Relaxed structures from a DFT study of the bcc Mo(110) / 44.5 O atoms per nm² / bcc Mo(110) junction

They can include metastable forms and reference structures, such as a clean host or a free molecule. Learned potentials proposed many of the starting structures, and made any amorphous part.

One of the parted halves (Mo45O17), relaxed in r2SCAN with the first 16 atoms held:
62
Lattice="7.7178 0 0 2.5726 7.2764 0 0 0 41" pbc="T T F"
Mo 3.859 0 6.5
Mo 1.286 0.91 6.5
Mo 6.432 1.819 6.5
Mo 3.859 2.729 6.5
Mo 1.286 3.638 6.5
Mo 6.432 4.548 6.5
Mo 3.859 5.457 6.5
Mo 9.004 6.367 6.5
Mo 0 0 8.728
Mo 5.145 0.91 8.728
Mo 2.573 1.819 8.728
Mo 7.718 2.729 8.728
Mo 5.145 3.638 8.728
Mo 2.573 4.548 8.728
Mo 7.718 5.457 8.728
Mo 5.145 6.367 8.728
Mo 6.423 1.823 10.941
Mo 6.424 4.553 10.943
Mo 3.862 5.449 10.942
Mo 3.856 0.005 10.955
Mo 1.287 0.909 10.953
Mo 3.848 2.724 10.966
Mo 1.286 3.628 10.956
Mo 9.013 6.369 10.957
Mo 5.129 0.889 13.165
Mo 7.744 2.709 13.189
Mo 5.166 3.612 13.2
Mo 2.616 4.517 13.189
Mo 7.712 5.411 13.161
Mo 5.153 6.371 13.194
Mo 2.601 7.246 13.151
Mo 2.584 1.813 13.265
Mo 8.994 6.167 15.24
Mo 6.464 1.712 15.268
Mo 3.979 5.387 15.382
Mo 6.517 7.227 15.444
Mo 3.944 2.649 15.482
Mo 1.344 3.442 15.466
Mo 6.508 4.451 15.487
O 4.789 6.941 16.502
O 7.364 0.373 16.62
O 2.281 5.028 16.586
O 7.35 2.986 16.654
O 4.969 1.423 16.772
O 7.495 5.942 16.766
O 2.208 2.375 17.032
O 4.843 4.329 16.994
Mo 1.241 0.582 17.925
Mo 9.282 6.224 18.04
Mo 6.633 1.567 18.167
O 3.382 6.068 18.797
Mo 4.721 4.478 18.922
O 8.662 4.516 18.874
Mo 1.683 2.833 18.963
O 5.878 3.067 19.067
O 2.845 0.996 19.167
O 5.68 0.127 19.408
O 8.107 1.582 19.627
O 3.363 3.552 19.672
O 5.757 5.639 20.023
Mo 6.563 7.273 20.21
O 3.972 0.543 21.795

One of the parted halves (Mo40O8), relaxed in r2SCAN with the first 16 atoms held:
48
Lattice="7.7178 0 0 2.5726 7.2764 0 0 0 41" pbc="T T F"
Mo 7.183 0.889 29.64
Mo 4.611 1.799 29.64
Mo 2.038 2.709 29.64
Mo 7.183 3.618 29.64
Mo 4.611 4.528 29.64
Mo 2.038 5.437 29.64
Mo 7.183 6.347 29.64
Mo 4.611 7.256 29.64
Mo 3.324 0.889 31.868
Mo 0.752 1.799 31.868
Mo 5.897 2.709 31.868
Mo 3.324 3.618 31.868
Mo 8.47 4.528 31.868
Mo 5.897 5.437 31.868
Mo 3.324 6.347 31.868
Mo 8.47 7.256 31.868
O 1.757 0.37 21.762
O 6.903 1.279 21.762
O 4.33 2.189 21.762
O 1.758 3.099 21.762
O 6.903 4.008 21.761
O 4.33 4.918 21.762
O 9.475 5.827 21.762
O 6.903 6.737 21.762
Mo 3.394 0.784 22.921
Mo 0.821 1.694 22.92
Mo 5.966 2.604 22.92
Mo 3.394 3.513 22.92
Mo 8.539 4.422 22.921
Mo 5.966 5.332 22.92
Mo 3.394 6.241 22.921
Mo 8.539 7.151 22.92
Mo 7.21 0.854 25.17
Mo 4.637 1.764 25.17
Mo 2.065 2.674 25.17
Mo 7.21 3.583 25.169
Mo 4.637 4.493 25.17
Mo 2.064 5.402 25.17
Mo 7.21 6.312 25.17
Mo 4.637 7.221 25.169
Mo 3.327 0.883 27.42
Mo 0.754 1.793 27.419
Mo 5.9 2.702 27.419
Mo 3.327 3.612 27.419
Mo 8.472 4.522 27.419
Mo 5.9 5.431 27.419
Mo 3.327 6.341 27.419
Mo 8.472 7.25 27.419

One of the parted halves (Mo45O19), relaxed in r2SCAN with the first 16 atoms held:
64
Lattice="7.7178 0 0 2.5726 7.2764 0 0 0 41" pbc="T T F"
Mo 3.859 0 6.5
Mo 1.286 0.91 6.5
Mo 6.432 1.819 6.5
Mo 3.859 2.729 6.5
Mo 1.286 3.638 6.5
Mo 6.432 4.548 6.5
Mo 3.859 5.457 6.5
Mo 9.004 6.367 6.5
Mo 0 0 8.728
Mo 5.145 0.91 8.728
Mo 2.573 1.819 8.728
Mo 7.718 2.729 8.728
Mo 5.145 3.638 8.728
Mo 2.573 4.548 8.728
Mo 7.718 5.457 8.728
Mo 5.145 6.367 8.728
Mo 6.431 1.811 10.938
Mo 1.302 3.628 10.946
Mo 6.406 4.566 10.929
Mo 3.862 5.451 10.95
Mo 1.286 0.909 10.966
Mo 3.849 2.717 10.971
Mo 9.015 6.363 10.964
Mo 6.433 7.276 10.953
Mo 7.671 2.804 13.108
Mo 5.126 0.883 13.164
Mo 5.169 3.588 13.195
Mo 2.612 4.506 13.197
Mo 7.738 5.413 13.16
Mo 5.188 6.314 13.21
Mo 2.648 7.216 13.228
Mo 2.607 1.769 13.298
O 0.784 1.621 14.553
Mo 6.511 1.58 15.271
Mo 8.978 6.116 15.315
Mo 3.966 5.305 15.393
Mo 6.598 7.193 15.419
Mo 1.483 3.413 15.464
Mo 6.516 4.432 15.518
Mo 4.009 2.647 15.555
O 4.82 6.884 16.463
O 7.474 0.318 16.612
O 7.408 2.954 16.651
O 2.228 4.949 16.668
O 5.103 1.412 16.768
O 2.351 2.212 16.826
O 7.492 5.906 16.801
O 4.869 4.289 17.008
Mo 1.434 0.657 17.825
Mo 6.723 1.571 18.123
Mo 9.417 6.305 18.122
O 3.547 6.108 18.765
Mo 4.763 4.463 18.942
O 3.041 0.766 19.009
O 5.871 2.974 19.073
O 0.69 1.947 19.307
O 8.664 4.878 19.331
O 5.867 0.213 19.479
O 3.368 3.616 19.874
O 5.924 5.497 20.003
Mo 1.549 3.393 20.137
Mo 6.689 7.179 20.139
O 3.922 0.536 21.683
O 8.884 3.477 21.768

One of the parted halves (Mo40O6), relaxed in r2SCAN with the first 16 atoms held:
46
Lattice="7.7178 0 0 2.5726 7.2764 0 0 0 41" pbc="T T F"
Mo 7.183 0.889 29.64
Mo 4.611 1.799 29.64
Mo 2.038 2.709 29.64
Mo 7.183 3.618 29.64
Mo 4.611 4.528 29.64
Mo 2.038 5.437 29.64
Mo 7.183 6.347 29.64
Mo 4.611 7.256 29.64
Mo 3.324 0.889 31.868
Mo 0.752 1.799 31.868
Mo 5.897 2.709 31.868
Mo 3.324 3.618 31.868
Mo 8.47 4.528 31.868
Mo 5.897 5.437 31.868
Mo 3.324 6.347 31.868
Mo 8.47 7.256 31.868
O 1.699 0.39 21.766
O 6.873 1.323 21.78
O 4.234 2.329 21.786
O 6.907 4.073 21.766
O 9.551 5.724 21.75
O 6.874 6.782 21.781
Mo 3.327 0.857 22.898
Mo 5.925 2.693 22.898
Mo 8.554 4.402 22.904
Mo 3.41 6.223 22.905
Mo 8.535 7.161 22.89
Mo 0.762 1.698 22.992
Mo 5.984 5.392 22.993
Mo 3.369 3.551 23.076
Mo 7.21 0.859 25.137
Mo 7.208 6.312 25.136
Mo 4.638 1.761 25.182
Mo 2.061 2.689 25.18
Mo 7.202 3.586 25.182
Mo 4.624 4.499 25.179
Mo 2.05 5.421 25.187
Mo 4.635 7.229 25.183
Mo 3.333 0.882 27.403
Mo 0.753 1.798 27.423
Mo 5.901 2.698 27.403
Mo 3.324 3.618 27.419
Mo 8.467 4.526 27.41
Mo 5.896 5.433 27.422
Mo 3.325 6.347 27.41
Mo 8.472 7.252 27.432

One of the parted halves (Mo40O8), relaxed in r2SCAN with the first 16 atoms held:
48
Lattice="7.7178 0 0 2.5726 7.2764 0 0 0 41" pbc="T T F"
Mo 3.859 0 6.5
Mo 1.286 0.91 6.5
Mo 6.432 1.819 6.5
Mo 3.859 2.729 6.5
Mo 1.286 3.638 6.5
Mo 6.432 4.548 6.5
Mo 3.859 5.457 6.5
Mo 9.004 6.367 6.5
Mo 0 0 8.728
Mo 5.145 0.91 8.728
Mo 2.573 1.819 8.728
Mo 7.718 2.729 8.728
Mo 5.145 3.638 8.728
Mo 2.573 4.548 8.728
Mo 7.718 5.457 8.728
Mo 5.145 6.367 8.728
Mo 1.289 0.903 10.949
Mo 6.434 1.813 10.949
Mo 3.861 2.722 10.949
Mo 1.289 3.632 10.949
Mo 6.434 4.541 10.949
Mo 3.862 5.451 10.949
Mo 9.007 6.361 10.949
Mo 6.434 7.27 10.949
Mo 5.172 0.874 13.199
Mo 2.599 1.783 13.199
Mo 7.744 2.693 13.199
Mo 5.171 3.602 13.199
Mo 2.599 4.512 13.199
Mo 7.744 5.422 13.199
Mo 5.172 6.331 13.199
Mo 2.599 7.241 13.199
Mo 1.355 0.804 15.448
Mo 6.501 1.714 15.448
Mo 3.928 2.623 15.448
Mo 1.355 3.533 15.448
Mo 6.501 4.442 15.448
Mo 3.928 5.352 15.448
Mo 9.073 6.261 15.448
Mo 6.501 7.171 15.448
O 7.437 0.389 16.607
O 4.865 1.299 16.607
O 2.292 2.209 16.607
O 7.437 3.118 16.607
O 4.864 4.027 16.607
O 2.292 4.938 16.607
O 7.437 5.846 16.607
O 4.865 6.756 16.607

One of the parted halves (Mo45O17), relaxed in r2SCAN with the first 16 atoms held:
62
Lattice="7.7178 0 0 2.5726 7.2764 0 0 0 41" pbc="T T F"
Mo 7.183 0.889 29.64
Mo 4.611 1.799 29.64
Mo 2.038 2.709 29.64
Mo 7.183 3.618 29.64
Mo 4.611 4.528 29.64
Mo 2.038 5.437 29.64
Mo 7.183 6.347 29.64
Mo 4.611 7.256 29.64
Mo 3.324 0.889 31.868
Mo 0.752 1.799 31.868
Mo 5.897 2.709 31.868
Mo 3.324 3.618 31.868
Mo 8.47 4.528 31.868
Mo 5.897 5.437 31.868
Mo 3.324 6.347 31.868
Mo 8.47 7.256 31.868
O 9.656 5.843 16.465
Mo 2.16 5.84 18.112
O 0.41 0.316 18.436
O 3.857 5.067 18.531
O 8.924 4.321 18.706
O 3.144 0.375 18.881
O 8.368 6.807 19.044
O 5.998 2.529 19.074
O 3.211 2.819 19.52
Mo 4.758 3.768 19.577
O 6.202 5.127 19.619
Mo 7.536 1.475 19.704
Mo 6.757 6.828 19.892
Mo 1.346 3.084 20.12
O 4.621 0.944 21.294
O 7.553 0.511 21.469
O 4.85 3.874 21.469
O 7.593 3.21 21.644
O 2.368 4.968 21.697
O 5.005 6.789 21.657
O 2.251 2.284 21.797
O 7.506 5.87 21.763
Mo 5.815 0.145 22.842
Mo 3.293 6.449 22.841
Mo 3.306 0.994 22.922
Mo 8.309 1.838 23.019
Mo 5.894 2.848 23.002
Mo 3.333 3.726 22.977
Mo 8.485 4.663 23.014
Mo 5.837 5.545 22.997
Mo 2.013 0.005 25.168
Mo 7.169 0.896 25.183
Mo 4.597 1.817 25.171
Mo 2.03 2.725 25.181
Mo 7.155 3.633 25.179
Mo 4.59 4.561 25.204
Mo 2.02 5.47 25.166
Mo 7.167 6.38 25.154
Mo 3.339 0.889 27.409
Mo 0.749 1.805 27.415
Mo 5.902 2.714 27.417
Mo 3.325 3.623 27.415
Mo 8.481 4.537 27.415
Mo 5.898 5.436 27.416
Mo 3.331 6.361 27.421
Mo 8.474 7.261 27.418

One of the parted halves (Mo45O17), relaxed in r2SCAN with the first 16 atoms held:
62
Lattice="7.7178 0 0 2.5726 7.2764 0 0 0 41" pbc="T T F"
Mo 3.859 0 6.5
Mo 1.286 0.91 6.5
Mo 6.432 1.819 6.5
Mo 3.859 2.729 6.5
Mo 1.286 3.638 6.5
Mo 6.432 4.548 6.5
Mo 3.859 5.457 6.5
Mo 9.004 6.367 6.5
Mo 0 0 8.728
Mo 5.145 0.91 8.728
Mo 2.573 1.819 8.728
Mo 7.718 2.729 8.728
Mo 5.145 3.638 8.728
Mo 2.573 4.548 8.728
Mo 7.718 5.457 8.728
Mo 5.145 6.367 8.728
Mo 3.861 0 10.945
Mo 6.436 1.809 10.945
Mo 1.306 3.635 10.947
Mo 6.419 4.564 10.932
Mo 1.295 0.915 10.967
Mo 3.858 2.72 10.968
Mo 3.862 5.453 10.954
Mo 9.016 6.366 10.957
Mo 7.675 2.792 13.117
Mo 5.133 0.876 13.17
Mo 5.161 3.587 13.192
Mo 2.61 4.507 13.197
Mo 7.751 5.414 13.163
Mo 5.192 6.308 13.203
Mo 2.656 7.229 13.229
Mo 2.582 1.75 13.276
O 0.79 1.573 14.534
Mo 6.543 1.531 15.268
Mo 3.978 5.42 15.37
Mo 9.014 6.051 15.414
Mo 6.576 7.218 15.417
Mo 4.038 2.731 15.5
Mo 1.462 3.495 15.486
Mo 6.529 4.425 15.477
O 4.865 6.915 16.477
O 7.402 2.963 16.641
O 7.419 0.252 16.69
O 5.065 1.427 16.682
O 7.398 5.823 16.735
O 2.337 2.299 16.877
O 4.83 4.212 16.858
Mo 9.539 5.528 17.82
Mo 1.357 0.694 17.896
Mo 6.792 1.604 18.139
Mo 2.037 3.075 18.742
O 3.487 6.149 18.704
Mo 4.555 4.379 18.843
O 8.511 7.213 18.928
O 3.089 1.096 19.011
O 5.76 3.025 18.988
O 8.531 4.454 19.036
O 8.246 1.801 19.429
O 5.907 5.627 19.66
Mo 6.816 7.171 19.768
O 3.353 3.619 20.019
O 4.456 0.32 21.37

One of the parted halves (Mo40O8), relaxed in r2SCAN with the first 16 atoms held:
48
Lattice="7.7178 0 0 2.5726 7.2764 0 0 0 41" pbc="T T F"
Mo 7.183 0.889 29.64
Mo 4.611 1.799 29.64
Mo 2.038 2.709 29.64
Mo 7.183 3.618 29.64
Mo 4.611 4.528 29.64
Mo 2.038 5.437 29.64
Mo 7.183 6.347 29.64
Mo 4.611 7.256 29.64
Mo 3.324 0.889 31.868
Mo 0.752 1.799 31.868
Mo 5.897 2.709 31.868
Mo 3.324 3.618 31.868
Mo 8.47 4.528 31.868
Mo 5.897 5.437 31.868
Mo 3.324 6.347 31.868
Mo 8.47 7.256 31.868
O 1.753 0.375 21.763
O 6.9 1.287 21.762
O 4.326 2.196 21.763
O 1.754 3.105 21.761
O 6.898 4.015 21.761
O 4.327 4.925 21.762
O 9.471 5.833 21.76
O 6.899 6.744 21.762
Mo 3.388 0.791 22.92
Mo 0.817 1.702 22.92
Mo 5.962 2.611 22.92
Mo 3.39 3.521 22.921
Mo 8.534 4.429 22.919
Mo 5.962 5.339 22.92
Mo 3.388 6.247 22.921
Mo 8.535 7.159 22.919
Mo 7.207 0.859 25.17
Mo 4.634 1.768 25.17
Mo 2.062 2.679 25.17
Mo 7.206 3.588 25.17
Mo 4.634 4.497 25.17
Mo 2.061 5.407 25.17
Mo 7.206 6.316 25.169
Mo 4.633 7.225 25.17
Mo 3.324 0.885 27.419
Mo 0.754 1.796 27.42
Mo 5.897 2.704 27.42
Mo 3.326 3.615 27.42
Mo 8.47 4.523 27.42
Mo 5.899 5.434 27.419
Mo 3.325 6.342 27.419
Mo 8.472 7.253 27.419

One of the parted halves (Mo40O7), relaxed in r2SCAN with the first 16 atoms held:
47
Lattice="7.7178 0 0 2.5726 7.2764 0 0 0 41" pbc="T T F"
Mo 3.859 0 6.5
Mo 1.286 0.91 6.5
Mo 6.432 1.819 6.5
Mo 3.859 2.729 6.5
Mo 1.286 3.638 6.5
Mo 6.432 4.548 6.5
Mo 3.859 5.457 6.5
Mo 9.004 6.367 6.5
Mo 0 0 8.728
Mo 5.145 0.91 8.728
Mo 2.573 1.819 8.728
Mo 7.718 2.729 8.728
Mo 5.145 3.638 8.728
Mo 2.573 4.548 8.728
Mo 7.718 5.457 8.728
Mo 5.145 6.367 8.728
Mo 1.284 0.911 10.947
Mo 6.435 1.814 10.943
Mo 1.288 3.633 10.942
Mo 3.862 5.458 10.95
Mo 3.863 2.726 10.959
Mo 6.437 4.54 10.953
Mo 9.004 6.361 10.958
Mo 6.428 7.272 10.951
Mo 5.162 0.877 13.207
Mo 2.59 1.794 13.19
Mo 7.743 2.695 13.22
Mo 5.174 3.605 13.191
Mo 2.598 4.524 13.207
Mo 7.741 5.419 13.192
Mo 5.164 6.341 13.175
Mo 2.593 7.252 13.191
Mo 6.509 1.732 15.449
Mo 3.91 2.63 15.444
Mo 1.336 3.533 15.449
Mo 3.897 5.355 15.371
Mo 9.074 6.281 15.445
Mo 6.51 7.203 15.37
Mo 1.363 0.795 15.475
Mo 6.448 4.518 15.483
O 7.482 0.387 16.616
O 4.846 1.309 16.581
O 2.281 2.167 16.615
O 7.413 3.153 16.606
O 4.817 4.088 16.598
O 2.29 4.959 16.582
O 7.398 5.913 16.598

One of the parted halves (Mo45O18), relaxed in r2SCAN with the first 16 atoms held:
63
Lattice="7.7178 0 0 2.5726 7.2764 0 0 0 41" pbc="T T F"
Mo 7.183 0.889 29.64
Mo 4.611 1.799 29.64
Mo 2.038 2.709 29.64
Mo 7.183 3.618 29.64
Mo 4.611 4.528 29.64
Mo 2.038 5.437 29.64
Mo 7.183 6.347 29.64
Mo 4.611 7.256 29.64
Mo 3.324 0.889 31.868
Mo 0.752 1.799 31.868
Mo 5.897 2.709 31.868
Mo 3.324 3.618 31.868
Mo 8.47 4.528 31.868
Mo 5.897 5.437 31.868
Mo 3.324 6.347 31.868
Mo 8.47 7.256 31.868
O 9.163 6.575 16.735
O 5.064 4.071 16.883
Mo 9.525 6.159 18.314
Mo 4.796 4.269 18.511
O 3.579 5.92 18.555
O 8.7 4.599 18.746
O 3.331 0.863 18.941
O 3.23 3.339 19.019
O 6.14 5.469 19.196
O 5.805 2.845 19.326
O 5.944 0.046 19.485
O 8.346 1.923 19.505
Mo 1.709 3.287 19.976
Mo 6.529 7.031 20.015
Mo 6.62 1.735 20.482
O 2.066 4.628 21.33
O 4.858 1.194 21.525
O 5.207 6.894 21.458
O 7.579 3.195 21.612
O 7.56 0.354 21.704
O 2.346 2.237 21.656
O 4.877 4.131 21.663
O 7.492 5.906 21.716
Mo 5.827 2.776 22.83
Mo 3.262 3.743 22.869
Mo 5.784 5.503 22.903
Mo 5.815 0.01 22.97
Mo 3.252 0.999 22.973
Mo 0.728 1.894 22.982
Mo 8.456 4.663 22.959
Mo 3.284 6.464 23.09
Mo 7.161 3.645 25.139
Mo 7.16 0.922 25.214
Mo 4.592 1.829 25.154
Mo 2.027 2.737 25.186
Mo 4.611 4.527 25.178
Mo 2.033 5.461 25.171
Mo 7.165 6.368 25.189
Mo 4.589 7.272 25.173
Mo 3.332 0.892 27.428
Mo 0.748 1.801 27.41
Mo 5.896 2.713 27.423
Mo 3.321 3.62 27.413
Mo 8.47 4.526 27.424
Mo 5.895 5.439 27.408
Mo 3.329 6.343 27.423
Mo 8.469 7.26 27.41
